Relaxed structures: Ge/Si0.21875Ge0.78125 on Si0.21875Ge0.78125(001)

Each layer is strained to the substrate's lattice, and an alloy is one quasirandom cell.

A superlattice of the two layers (Ge84Si12), relaxed in r2SCAN:
96
Lattice="7.9224 0 0 0 7.9224 0 0 0 33.8401" pbc="T T T"
Ge 0.004 0.025 0.699
Ge 0.005 3.939 0.664
Ge 3.956 3.971 0.7
Ge 3.957 7.915 0.721
Ge 1.975 0.004 2.135
Ge 1.972 3.958 2.116
Ge 5.95 3.966 2.106
Ge 5.947 7.92 2.126
Ge 5.942 1.986 3.538
Ge 1.972 5.938 3.544
Ge 5.95 5.938 3.543
Ge 1.98 1.986 3.551
Ge 3.964 1.984 4.968
Ge 7.919 1.983 4.97
Ge 0 5.94 4.975
Ge 3.961 5.939 4.961
Ge 7.921 0.001 6.393
Ge 3.962 3.963 6.392
Ge 7.921 3.96 6.396
Ge 3.962 7.921 6.389
Ge 1.981 0 7.816
Ge 5.942 -0.001 7.818
Ge 1.981 3.961 7.815
Ge 5.942 3.962 7.817
Ge 1.98 1.982 9.24
Ge 5.942 1.982 9.24
Ge 1.98 5.94 9.241
Ge 5.943 5.94 9.241
Ge 0 1.985 10.667
Ge 3.961 1.983 10.662
Ge 0 5.937 10.668
Ge 3.962 5.939 10.663
Ge -0.001 0 12.084
Ge 3.962 0 12.079
Ge -0.001 3.96 12.105
Ge 3.962 3.96 12.09
Ge 5.939 0.002 13.502
Ge 1.989 3.961 13.524
Ge 5.933 3.958 13.527
Ge 1.983 7.921 13.499
Ge 1.988 1.967 14.932
Ge 5.935 1.967 14.944
Ge 1.99 5.953 14.936
Ge 5.932 5.954 14.934
Ge 0.007 1.967 16.35
Ge 7.921 5.954 16.338
Ge 3.955 1.941 16.378
Ge 3.963 5.979 16.379
Ge 0.003 3.966 17.742
Si 3.957 0 17.8
Ge 3.958 3.958 17.754
Ge 0.005 7.915 17.791
Si 5.92 0.002 19.13
Ge 1.976 3.986 19.172
Ge 5.946 3.955 19.159
Si 2.003 7.9 19.152
Ge 1.956 1.949 20.539
Ge 5.966 1.94 20.55
Si 1.986 5.973 20.523
Ge 5.935 5.978 20.529
Si 0.006 1.963 21.936
Ge 3.955 1.967 21.942
Ge 0.031 5.96 21.913
Ge 3.929 5.956 21.932
Ge 0.033 0.025 23.343
Ge 0.005 3.938 23.305
Ge 3.956 3.959 23.339
Ge 3.929 0.004 23.378
Ge 5.952 0.007 24.745
Ge 5.947 3.956 24.75
Si 1.972 0.009 24.752
Ge 1.975 3.95 24.755
Ge 1.98 5.977 26.132
Ge 1.955 1.944 26.163
Ge 5.965 1.973 26.189
Ge 5.942 5.951 26.156
Ge 3.95 1.942 27.586
Si 0.01 1.966 27.562
Ge 0.005 5.956 27.556
Ge 3.955 5.981 27.579
Ge 0.013 3.937 28.923
Ge 0.004 0.025 28.979
Si 3.957 0.002 29.006
Ge 3.949 3.96 28.956
Si 5.924 0.009 30.328
Ge 5.952 3.951 30.34
Ge 1.971 3.98 30.377
Si 1.998 7.907 30.351
Ge 5.965 1.948 31.746
Si 1.978 5.977 31.716
Ge 5.944 5.973 31.71
Ge 1.958 1.947 31.751
Si 0 1.965 33.137
Ge 3.962 1.973 33.149
Ge 0.027 5.96 33.111
Ge 3.934 5.953 33.109
